Relaxed structures: P4mm BaTiO3(100) on P-43m Cu3TaTe4(110)

6 cells of BaTiO3(100) on 2 of Cu3TaTe4(110), with [001] along [1-10]; the film is strained by +3.5% and −0.9% in the plane and −0.4% along its normal. The learned potential PET-MAD placed the film on the substrate, for up to three pairs of terminations. DFT then relaxed up to 6 Å on each side of the interface, with the rest of the substrate held and the rest of the film rigid, and the same atoms of each slab alone.

The interface (30 Ba, 36 Cu, 90 O, 12 Ta, 48 Te and 30 Ti atoms), relaxed in r2SCAN+rVV10:
246
Lattice="0 8.3542 0 -11.8146 0 0 0 0 60.48" pbc="T T F"
Te -7.308 0.056 7.714
Te -1.401 0.056 7.714
Cu -8.679 2.038 8.246
Cu -2.771 2.038 8.246
Te -10.354 6.197 9.847
Te -4.447 6.197 9.847
Cu -11.803 8.347 9.905
Ta -8.859 8.34 9.906
Cu -5.896 8.347 9.905
Ta -2.951 8.34 9.906
Te -10.433 2.213 9.989
Te -4.526 2.213 9.989
Te -7.334 4.18 11.929
Te -1.426 4.18 11.929
Cu -8.839 2.077 12.024
Cu -2.931 2.077 12.024
Cu -8.896 6.252 11.985
Cu -2.989 6.252 11.985
Te -7.327 8.332 12.077
Te -1.42 8.332 12.077
Te -10.391 2.014 14.092
Te -4.484 2.014 14.092
Ta -8.861 4.177 14.092
Cu -5.907 4.177 14.092
Ta -2.954 4.177 14.092
Cu 0 4.177 14.092
Te -10.391 6.341 14.092
Te -4.484 6.341 14.092
Te -7.331 0 16.106
Te -1.424 0 16.106
Cu -8.861 2.089 16.181
Cu -2.954 2.089 16.181
Cu -8.861 6.266 16.181
Cu -2.954 6.266 16.181
Te -7.331 4.177 16.256
Te -1.424 4.177 16.256
Ta -8.861 0 18.269
Cu -5.907 0 18.269
Ta -2.954 0 18.269
Cu 0 0 18.269
Te -10.391 2.163 18.269
Te -4.484 2.163 18.269
Te -10.391 6.191 18.269
Te -4.484 6.191 18.269
Te -7.331 4.177 20.283
Te -1.424 4.177 20.283
Te -7.331 0 20.433
Te -1.424 0 20.433
Cu -8.861 2.089 20.358
Cu -2.954 2.089 20.358
Cu -8.861 6.266 20.358
Cu -2.954 6.266 20.358
Te -10.391 2.014 22.446
Te -4.484 2.014 22.446
Ta -8.861 4.177 22.446
Cu -5.907 4.177 22.446
Ta -2.954 4.177 22.446
Cu 0 4.177 22.446
Te -10.391 6.341 22.446
Te -4.484 6.341 22.446
Te -7.331 0 24.46
Te -1.424 0 24.46
Cu -8.861 2.089 24.535
Cu -2.954 2.089 24.535
Cu -8.861 6.266 24.535
Cu -2.954 6.266 24.535
Te -7.331 4.177 24.61
Te -1.424 4.177 24.61
Ta -8.861 0 26.623
Cu -5.907 0 26.623
Ta -2.954 0 26.623
Cu 0 0 26.623
Te -10.391 2.163 26.623
Te -4.484 2.163 26.623
Te -10.391 6.191 26.623
Te -4.484 6.191 26.623
Te -7.444 4.155 28.486
Cu -2.817 2.15 28.601
Te -1.322 4.286 28.558
Cu -8.935 2.046 28.728
Cu -2.942 6.316 28.694
Te -7.343 0.006 28.796
Te -1.386 0.016 28.777
Cu -8.885 6.281 28.809
Cu -5.826 4.05 30.452
Ta -2.976 4.22 30.624
Te -4.307 1.98 30.672
Cu -11.709 4.271 30.75
Te -4.624 6.332 30.716
Ta -8.773 4.025 30.791
Te -10.439 2.014 30.855
Te -10.075 6.324 31.235
Te -7.01 3.545 32.628
Te -1.496 4.208 32.775
Cu -3.536 5.831 32.947
Cu -8.325 5.663 33.05
O -3.946 6.54 34.725
O -7.877 6.547 34.754
O -5.944 0.447 35.03
O -4.034 2.445 35.036
O -9.931 4.667 35.039
O -9.929 0.355 35.089
O -2.032 0.452 35.057
Ti -5.872 2.202 35.102
Ti -1.96 2.2 35.127
O -8.057 2.381 35.14
O -0.071 2.405 35.086
Ti -10.012 6.422 35.123
Ti -5.956 6.364 35.097
O -0.089 6.602 35.059
Ti -9.889 2.128 35.156
O -5.929 4.615 35.185
Ti -1.989 6.361 35.203
O -2.026 4.625 35.45
Ba -7.91 0.202 36.895
Ba -3.993 0.233 36.92
Ba -7.961 4.362 36.934
O -5.947 6.619 36.939
Ba -0.071 0.218 36.975
O -2.042 2.338 37.047
O -9.945 2.353 37.048
O -5.979 2.369 37.024
Ba -4.025 4.347 37.025
Ba -0.015 4.338 37.017
O -9.856 6.572 36.985
O -2.095 6.7 37.047
O -9.9 0.366 39.008
O -5.972 0.372 38.998
O -2.037 0.374 39.037
Ti -9.89 2.172 39.015
Ti -5.968 2.179 38.996
Ti -2.023 2.18 39.009
O -7.947 2.387 38.996
O -4.014 2.389 39.006
O -0.07 2.385 39.02
O -9.889 4.585 39.006
O -5.992 4.594 38.989
O -2.031 4.596 38.985
Ti -9.9 6.394 39.017
Ti -5.975 6.399 39.025
Ti -2.041 6.403 39.016
O -7.929 6.599 38.98
O -4.019 6.583 38.998
O -0.051 6.58 38.972
Ba -7.941 0.198 40.97
Ba -4.003 0.198 40.97
Ba -0.065 0.198 40.97
O -9.91 2.384 40.97
O -5.972 2.384 40.97
O -2.033 2.384 40.97
Ba -7.941 4.375 40.97
Ba -4.003 4.375 40.97
Ba -0.065 4.375 40.97
O -9.91 6.561 40.97
O -5.972 6.561 40.97
O -2.033 6.561 40.97
O -9.91 0.377 42.95
O -5.972 0.377 42.95
O -2.034 0.377 42.95
Ti -9.91 2.207 42.949
Ti -5.972 2.207 42.949
Ti -2.033 2.207 42.949
O -7.941 2.39 42.949
O -4.003 2.39 42.949
O -0.064 2.39 42.949
O -9.91 4.554 42.95
O -5.972 4.554 42.95
O -2.034 4.554 42.95
Ti -9.91 6.384 42.949
Ti -5.972 6.384 42.949
Ti -2.033 6.384 42.949
O -7.941 6.567 42.949
O -4.003 6.567 42.949
O -0.064 6.567 42.949
Ba -7.941 0.198 44.929
Ba -4.003 0.198 44.929
Ba -0.065 0.198 44.929
O -9.91 2.384 44.929
O -5.972 2.384 44.929
O -2.033 2.384 44.929
Ba -7.941 4.375 44.929
Ba -4.003 4.375 44.929
Ba -0.065 4.375 44.929
O -9.91 6.561 44.929
O -5.972 6.561 44.929
O -2.033 6.561 44.929
O -9.91 0.377 46.908
O -5.972 0.377 46.908
O -2.034 0.377 46.908
Ti -9.91 2.207 46.908
Ti -5.972 2.207 46.908
Ti -2.033 2.207 46.908
O -7.941 2.39 46.908
O -4.003 2.39 46.908
O -0.064 2.39 46.908
O -9.91 4.554 46.908
O -5.972 4.554 46.908
O -2.034 4.554 46.908
Ti -9.91 6.384 46.908
Ti -5.972 6.384 46.908
Ti -2.033 6.384 46.908
O -7.941 6.567 46.908
O -4.003 6.567 46.908
O -0.064 6.567 46.908
Ba -7.94 0.189 48.855
Ba -4.002 0.189 48.855
Ba -0.064 0.189 48.855
O -9.911 2.39 48.866
O -5.973 2.39 48.866
O -2.034 2.39 48.866
Ba -7.94 4.366 48.855
Ba -4.002 4.366 48.855
Ba -0.064 4.366 48.855
O -9.911 6.567 48.866
O -5.973 6.567 48.866
O -2.034 6.567 48.866
O -9.911 0.357 50.899
O -5.972 0.357 50.899
O -2.034 0.357 50.899
Ti -9.908 2.215 50.899
Ti -5.97 2.215 50.899
Ti -2.032 2.215 50.899
O -7.943 2.386 50.869
O -4.005 2.386 50.869
O -0.066 2.386 50.869
O -9.911 4.534 50.899
O -5.972 4.534 50.899
O -2.034 4.534 50.899
Ti -9.908 6.392 50.899
Ti -5.97 6.392 50.899
Ti -2.032 6.392 50.899
O -7.943 6.563 50.869
O -4.005 6.563 50.869
O -0.066 6.563 50.869
Ba -7.937 0.164 52.731
Ba -3.999 0.164 52.731
Ba -0.061 0.164 52.731
Ba -7.937 4.342 52.731
Ba -3.999 4.342 52.731
Ba -0.061 4.342 52.731
O -9.914 2.412 52.782
O -5.975 2.412 52.782
O -2.037 2.412 52.782
O -9.914 6.589 52.782
O -5.975 6.589 52.782
O -2.037 6.589 52.782

The strained slab of P4mm BaTiO3(100) alone (30 Ba, 90 O and 30 Ti atoms), relaxed in r2SCAN+rVV10:
150
Lattice="0 8.3542 0 -11.8146 0 0 0 0 32" pbc="T T F"
O -7.896 2.447 7.12
O -3.958 2.446 7.119
O -0.02 2.447 7.12
O -7.897 6.625 7.122
O -3.958 6.626 7.122
O -0.019 6.625 7.121
O -9.893 0.457 7.19
O -5.955 0.455 7.19
O -2.016 0.455 7.19
O -9.893 4.635 7.189
O -5.955 4.636 7.189
O -2.016 4.636 7.189
Ti -9.948 2.214 7.267
Ti -6.01 2.213 7.267
Ti -2.072 2.213 7.267
Ti -9.947 6.392 7.267
Ti -6.009 6.393 7.267
Ti -2.071 6.393 7.267
Ba -7.942 0.206 9.042
Ba -4.004 0.206 9.043
Ba -0.065 0.205 9.042
Ba -7.941 4.383 9.04
Ba -4.004 4.384 9.039
Ba -0.067 4.383 9.04
O -9.904 2.397 9.129
O -5.965 2.397 9.129
O -2.028 2.397 9.129
O -9.903 6.574 9.13
O -5.965 6.575 9.13
O -2.026 6.575 9.13
O -9.91 0.395 11.112
O -5.971 0.395 11.113
O -2.033 0.394 11.113
Ti -9.888 2.2 11.126
Ti -5.95 2.2 11.127
Ti -2.012 2.2 11.127
O -7.951 2.404 11.109
O -4.013 2.403 11.109
O -0.075 2.404 11.109
O -9.91 4.571 11.112
O -5.972 4.571 11.112
O -2.034 4.571 11.112
Ti -9.899 6.376 11.126
Ti -5.96 6.376 11.127
Ti -2.022 6.376 11.127
O -7.946 6.58 11.11
O -4.008 6.58 11.11
O -0.069 6.58 11.11
Ba -7.939 0.198 13.081
Ba -4 0.198 13.081
Ba -0.062 0.198 13.081
O -9.908 2.384 13.081
O -5.969 2.384 13.081
O -2.031 2.384 13.081
Ba -7.939 4.375 13.081
Ba -4 4.375 13.081
Ba -0.062 4.375 13.081
O -9.908 6.561 13.081
O -5.969 6.561 13.081
O -2.031 6.561 13.081
O -9.908 0.378 15.06
O -5.97 0.378 15.06
O -2.031 0.378 15.06
Ti -9.907 2.208 15.06
Ti -5.969 2.208 15.06
Ti -2.031 2.208 15.06
O -7.938 2.39 15.06
O -4 2.39 15.06
O -0.062 2.39 15.06
O -9.908 4.555 15.06
O -5.97 4.555 15.06
O -2.031 4.555 15.06
Ti -9.907 6.385 15.06
Ti -5.969 6.385 15.06
Ti -2.031 6.385 15.06
O -7.938 6.567 15.06
O -4 6.567 15.06
O -0.062 6.567 15.06
Ba -7.939 0.198 17.039
Ba -4 0.198 17.039
Ba -0.062 0.198 17.039
O -9.908 2.384 17.039
O -5.969 2.384 17.039
O -2.031 2.384 17.039
Ba -7.939 4.375 17.039
Ba -4 4.375 17.039
Ba -0.062 4.375 17.039
O -9.908 6.561 17.039
O -5.969 6.561 17.039
O -2.031 6.561 17.039
O -9.908 0.378 19.019
O -5.97 0.378 19.019
O -2.031 0.378 19.019
Ti -9.907 2.208 19.018
Ti -5.969 2.208 19.018
Ti -2.031 2.208 19.018
O -7.938 2.39 19.018
O -4 2.39 19.018
O -0.062 2.39 19.018
O -9.908 4.555 19.019
O -5.97 4.555 19.019
O -2.031 4.555 19.019
Ti -9.907 6.385 19.018
Ti -5.969 6.385 19.018
Ti -2.031 6.385 19.018
O -7.938 6.567 19.018
O -4 6.567 19.018
O -0.062 6.567 19.018
Ba -7.938 0.19 20.965
Ba -3.999 0.19 20.965
Ba -0.061 0.19 20.965
O -9.909 2.391 20.977
O -5.97 2.391 20.977
O -2.032 2.391 20.977
Ba -7.938 4.367 20.965
Ba -3.999 4.367 20.965
Ba -0.061 4.367 20.965
O -9.909 6.568 20.977
O -5.97 6.568 20.977
O -2.032 6.568 20.977
O -9.908 0.358 23.009
O -5.97 0.358 23.009
O -2.032 0.358 23.009
Ti -9.906 2.215 23.01
Ti -5.968 2.215 23.01
Ti -2.029 2.215 23.01
O -7.94 2.387 22.98
O -4.002 2.387 22.98
O -0.064 2.387 22.98
O -9.908 4.535 23.009
O -5.97 4.535 23.009
O -2.032 4.535 23.009
Ti -9.906 6.392 23.01
Ti -5.968 6.392 23.01
Ti -2.029 6.392 23.01
O -7.94 6.564 22.98
O -4.002 6.564 22.98
O -0.064 6.564 22.98
Ba -7.935 0.165 24.842
Ba -3.997 0.165 24.842
Ba -0.058 0.165 24.842
Ba -7.935 4.342 24.842
Ba -3.997 4.342 24.842
Ba -0.058 4.342 24.842
O -9.911 2.412 24.892
O -5.973 2.412 24.892
O -2.035 2.412 24.892
O -9.911 6.59 24.892
O -5.973 6.59 24.892
O -2.035 6.59 24.892

The interface (30 Ba, 36 Cu, 90 O, 12 Ta, 48 Te and 30 Ti atoms), relaxed in r2SCAN+rVV10:
246
Lattice="0 8.3542 0 -11.8146 0 0 0 0 60.48" pbc="T T F"
Te -7.308 0.056 7.303
Te -1.401 0.056 7.303
Cu -8.679 2.038 7.836
Cu -2.771 2.038 7.836
Te -10.354 6.197 9.436
Te -4.447 6.197 9.436
Cu -11.803 8.347 9.495
Ta -8.859 8.34 9.495
Cu -5.896 8.347 9.495
Ta -2.951 8.34 9.495
Te -10.433 2.213 9.578
Te -4.526 2.213 9.578
Te -7.334 4.18 11.519
Te -1.426 4.18 11.519
Cu -8.839 2.077 11.613
Cu -2.931 2.077 11.613
Cu -8.896 6.252 11.575
Cu -2.989 6.252 11.575
Te -7.327 8.332 11.667
Te -1.42 8.332 11.667
Te -10.391 2.014 13.681
Te -4.484 2.014 13.681
Ta -8.861 4.177 13.681
Cu -5.907 4.177 13.681
Ta -2.954 4.177 13.681
Cu 0 4.177 13.681
Te -10.391 6.341 13.681
Te -4.484 6.341 13.681
Te -7.331 0 15.695
Te -1.424 0 15.695
Cu -8.861 2.089 15.77
Cu -2.954 2.089 15.77
Te -7.331 4.177 15.845
Te -1.424 4.177 15.845
Cu -8.861 6.266 15.77
Cu -2.954 6.266 15.77
Ta -8.861 0 17.858
Cu -5.907 0 17.858
Ta -2.954 0 17.858
Cu 0 0 17.858
Te -10.391 2.163 17.858
Te -4.484 2.163 17.858
Te -10.391 6.191 17.858
Te -4.484 6.191 17.858
Cu -8.861 2.089 19.947
Cu -2.954 2.089 19.947
Te -7.331 4.177 19.872
Te -1.424 4.177 19.872
Cu -8.861 6.266 19.947
Cu -2.954 6.266 19.947
Te -7.331 0 20.022
Te -1.424 0 20.022
Te -10.391 2.014 22.036
Te -4.484 2.014 22.036
Ta -8.861 4.177 22.036
Cu -5.907 4.177 22.036
Ta -2.954 4.177 22.036
Cu 0 4.177 22.036
Te -10.391 6.341 22.036
Te -4.484 6.341 22.036
Te -7.331 0 24.049
Te -1.424 0 24.049
Cu -8.861 2.089 24.124
Cu -2.954 2.089 24.124
Cu -8.861 6.266 24.124
Cu -2.954 6.266 24.124
Te -7.331 4.177 24.199
Te -1.424 4.177 24.199
Ta -8.861 0 26.213
Cu -5.907 0 26.213
Ta -2.954 0 26.213
Cu 0 0 26.213
Te -10.391 2.163 26.213
Te -4.484 2.163 26.213
Te -10.391 6.191 26.213
Te -4.484 6.191 26.213
Te -7.337 4.143 28.17
Te -1.393 4.162 28.18
Cu -2.975 2.099 28.319
Cu -8.829 6.252 28.273
Cu -2.909 6.261 28.268
Te -7.333 0.015 28.378
Te -1.418 0.02 28.376
Cu -8.915 2.08 28.351
Cu -11.775 4.19 30.347
Cu -5.882 4.197 30.314
Ta -2.941 4.21 30.335
Te -10.407 6.415 30.311
Te -4.53 6.417 30.284
Ta -8.824 4.199 30.364
Te -10.312 2.05 30.55
Te -4.428 2.061 30.468
Cu -8.52 6.324 31.914
Cu -2.873 6.212 32.105
Te -7.225 4.312 32.528
Te -1.388 4.279 32.489
O -3.047 0.245 35.369
O -10.926 0.272 35.398
O -6.996 0.28 35.377
Ba -8.979 2.216 35.386
Ba -5.013 2.216 35.389
Ba -1.081 2.191 35.434
O -10.912 4.453 35.411
O -6.993 4.465 35.41
O -3.068 4.479 35.393
Ba -5.037 6.408 35.422
Ba -8.978 6.398 35.454
Ba -1.063 6.423 35.462
Ti -10.925 0.102 37.281
Ti -6.996 0.104 37.261
Ti -3.062 0.086 37.27
O -8.958 0.27 37.305
O -5.019 0.27 37.289
O -1.086 0.257 37.309
O -10.927 2.398 37.284
O -6.99 2.401 37.27
O -3.057 2.407 37.258
Ti -10.931 4.256 37.275
Ti -6.994 4.252 37.289
Ti -3.059 4.268 37.263
O -8.955 4.434 37.319
O -5.024 4.435 37.307
O -1.084 4.434 37.306
O -10.922 6.595 37.296
O -6.991 6.602 37.279
O -3.061 6.589 37.289
O -10.928 0.269 39.308
O -6.987 0.268 39.305
O -3.057 0.265 39.3
Ba -8.96 2.247 39.315
Ba -5.019 2.246 39.309
Ba -1.089 2.25 39.313
O -10.93 4.44 39.31
O -6.988 4.439 39.303
O -3.054 4.437 39.304
Ba -8.959 6.427 39.315
Ba -5.025 6.427 39.311
Ba -1.084 6.422 39.315
Ti -10.929 0.084 41.264
Ti -6.991 0.084 41.264
Ti -3.053 0.084 41.264
O -8.96 0.267 41.264
O -5.022 0.267 41.264
O -1.083 0.267 41.264
O -10.929 2.431 41.264
O -6.991 2.431 41.264
O -3.053 2.431 41.264
Ti -10.929 4.261 41.264
Ti -6.991 4.261 41.264
Ti -3.053 4.261 41.264
O -8.96 4.444 41.264
O -5.022 4.444 41.264
O -1.083 4.444 41.264
O -10.929 6.608 41.264
O -6.991 6.608 41.264
O -3.053 6.608 41.264
O -10.929 0.261 43.243
O -6.991 0.261 43.243
O -3.053 0.261 43.243
Ba -8.96 2.252 43.243
Ba -5.022 2.252 43.243
Ba -1.084 2.252 43.243
O -10.929 4.438 43.243
O -6.991 4.438 43.243
O -3.053 4.438 43.243
Ba -8.96 6.429 43.243
Ba -5.022 6.429 43.243
Ba -1.084 6.429 43.243
Ti -10.929 0.084 45.222
Ti -6.991 0.084 45.222
Ti -3.053 0.084 45.222
O -8.96 0.267 45.222
O -5.022 0.267 45.222
O -1.083 0.267 45.222
O -10.929 2.431 45.223
O -6.991 2.431 45.223
O -3.053 2.431 45.223
Ti -10.929 4.261 45.222
Ti -6.991 4.261 45.222
Ti -3.053 4.261 45.222
O -8.96 4.444 45.222
O -5.022 4.444 45.222
O -1.083 4.444 45.222
O -10.929 6.608 45.223
O -6.991 6.608 45.223
O -3.053 6.608 45.223
O -10.929 0.261 47.202
O -6.991 0.261 47.202
O -3.053 0.261 47.202
Ba -8.96 2.252 47.202
Ba -5.022 2.252 47.202
Ba -1.084 2.252 47.202
O -10.929 4.438 47.202
O -6.991 4.438 47.202
O -3.053 4.438 47.202
Ba -8.96 6.429 47.202
Ba -5.022 6.429 47.202
Ba -1.084 6.429 47.202
Ti -10.944 0.076 49.155
Ti -7.005 0.076 49.155
Ti -3.067 0.076 49.155
O -8.951 0.286 49.173
O -5.013 0.286 49.173
O -1.075 0.286 49.173
O -10.928 2.454 49.171
O -6.99 2.454 49.171
O -3.052 2.454 49.171
Ti -10.944 4.253 49.155
Ti -7.005 4.253 49.155
Ti -3.067 4.253 49.155
O -8.951 4.463 49.173
O -5.013 4.463 49.173
O -1.075 4.463 49.173
O -10.928 6.631 49.171
O -6.99 6.631 49.171
O -3.052 6.631 49.171
O -10.926 0.276 51.149
O -6.987 0.276 51.149
O -3.049 0.276 51.149
O -10.926 4.453 51.149
O -6.987 4.453 51.149
O -3.049 4.453 51.149
Ba -8.962 2.259 51.239
Ba -5.024 2.259 51.239
Ba -1.086 2.259 51.239
Ba -8.962 6.436 51.239
Ba -5.024 6.436 51.239
Ba -1.086 6.436 51.239
Ti -10.937 0.091 53.015
Ti -6.999 0.091 53.015
Ti -3.061 0.091 53.015
Ti -10.937 4.268 53.015
Ti -6.999 4.268 53.015
Ti -3.061 4.268 53.015
O -10.926 2.517 53.097
O -6.988 2.517 53.097
O -3.05 2.517 53.097
O -10.926 6.694 53.097
O -6.988 6.694 53.097
O -3.05 6.694 53.097
O -8.951 0.329 53.17
O -5.013 0.329 53.17
O -1.074 0.329 53.17
O -8.951 4.506 53.17
O -5.013 4.506 53.17
O -1.074 4.506 53.17

The strained slab of P4mm BaTiO3(100) alone (30 Ba, 90 O and 30 Ti atoms), relaxed in r2SCAN+rVV10:
150
Lattice="0 8.3542 0 -11.8146 0 0 0 0 32" pbc="T T F"
O -10.921 0.298 7.106
O -6.983 0.299 7.106
O -3.045 0.298 7.106
O -10.924 4.476 7.106
O -6.985 4.476 7.106
O -3.047 4.476 7.106
Ba -8.954 2.241 7.16
Ba -5.016 2.24 7.16
Ba -1.078 2.241 7.16
Ba -8.956 6.419 7.16
Ba -5.017 6.418 7.16
Ba -1.079 6.418 7.16
Ti -10.927 0.111 8.991
Ti -6.989 0.111 8.991
Ti -3.05 0.111 8.991
O -8.952 0.281 9.021
O -5.014 0.281 9.021
O -1.076 0.281 9.021
O -10.923 2.43 8.997
O -6.985 2.431 8.997
O -3.047 2.43 8.997
Ti -10.923 4.288 8.991
Ti -6.985 4.288 8.991
Ti -3.047 4.288 8.991
O -8.955 4.459 9.021
O -5.016 4.459 9.021
O -1.078 4.458 9.021
O -10.924 6.607 8.997
O -6.985 6.607 8.997
O -3.047 6.608 8.997
O -10.922 0.284 11.018
O -6.984 0.284 11.018
O -3.046 0.284 11.018
Ba -8.954 2.268 11.037
Ba -5.016 2.268 11.037
Ba -1.078 2.267 11.037
O -10.923 4.461 11.018
O -6.985 4.461 11.019
O -3.047 4.461 11.018
Ba -8.955 6.444 11.037
Ba -5.016 6.444 11.037
Ba -1.078 6.444 11.037
Ti -10.923 0.104 12.983
Ti -6.985 0.104 12.983
Ti -3.047 0.104 12.983
O -8.954 0.287 12.983
O -5.016 0.287 12.983
O -1.078 0.287 12.983
O -10.923 2.451 12.983
O -6.985 2.451 12.983
O -3.047 2.451 12.983
Ti -10.923 4.282 12.983
Ti -6.985 4.282 12.983
Ti -3.047 4.282 12.983
O -8.954 4.464 12.983
O -5.016 4.464 12.983
O -1.078 4.464 12.983
O -10.923 6.629 12.983
O -6.985 6.629 12.983
O -3.047 6.629 12.983
O -10.923 0.281 14.963
O -6.985 0.281 14.963
O -3.047 0.281 14.963
Ba -8.954 2.272 14.963
Ba -5.016 2.272 14.963
Ba -1.078 2.272 14.963
O -10.923 4.458 14.963
O -6.985 4.458 14.963
O -3.047 4.458 14.963
Ba -8.954 6.449 14.963
Ba -5.016 6.449 14.963
Ba -1.078 6.449 14.963
Ti -10.923 0.104 16.942
Ti -6.985 0.104 16.942
Ti -3.047 0.104 16.942
O -8.954 0.287 16.942
O -5.016 0.287 16.942
O -1.078 0.287 16.942
O -10.923 2.451 16.942
O -6.985 2.451 16.942
O -3.047 2.451 16.942
Ti -10.923 4.282 16.942
Ti -6.985 4.282 16.942
Ti -3.047 4.282 16.942
O -8.954 4.464 16.942
O -5.016 4.464 16.942
O -1.078 4.464 16.942
O -10.923 6.629 16.942
O -6.985 6.629 16.942
O -3.047 6.629 16.942
O -10.923 0.281 18.921
O -6.985 0.281 18.921
O -3.047 0.281 18.921
Ba -8.954 2.272 18.921
Ba -5.016 2.272 18.921
Ba -1.078 2.272 18.921
O -10.923 4.458 18.921
O -6.985 4.458 18.921
O -3.047 4.458 18.921
Ba -8.954 6.449 18.921
Ba -5.016 6.449 18.921
Ba -1.078 6.449 18.921
Ti -10.938 0.096 20.874
Ti -6.999 0.096 20.874
Ti -3.061 0.096 20.874
O -8.946 0.306 20.892
O -5.007 0.306 20.892
O -1.069 0.306 20.892
O -10.922 2.474 20.89
O -6.984 2.474 20.89
O -3.046 2.474 20.89
Ti -10.938 4.273 20.874
Ti -6.999 4.273 20.874
Ti -3.061 4.273 20.874
O -8.946 4.483 20.892
O -5.007 4.483 20.892
O -1.069 4.483 20.892
O -10.922 6.651 20.89
O -6.984 6.651 20.89
O -3.046 6.651 20.89
O -10.92 0.296 22.869
O -6.982 0.296 22.869
O -3.043 0.296 22.869
O -10.92 4.473 22.869
O -6.982 4.473 22.869
O -3.043 4.473 22.869
Ba -8.957 2.279 22.959
Ba -5.018 2.279 22.959
Ba -1.08 2.279 22.959
Ba -8.957 6.456 22.959
Ba -5.018 6.456 22.959
Ba -1.08 6.456 22.959
Ti -10.931 0.111 24.735
Ti -6.993 0.111 24.735
Ti -3.055 0.111 24.735
Ti -10.931 4.288 24.735
Ti -6.993 4.288 24.735
Ti -3.055 4.288 24.735
O -10.921 2.537 24.817
O -6.982 2.537 24.817
O -3.044 2.537 24.817
O -10.921 6.715 24.817
O -6.982 6.715 24.817
O -3.044 6.715 24.817
O -8.945 0.349 24.89
O -5.007 0.349 24.89
O -1.069 0.349 24.89
O -8.945 4.526 24.89
O -5.007 4.526 24.89
O -1.069 4.526 24.89
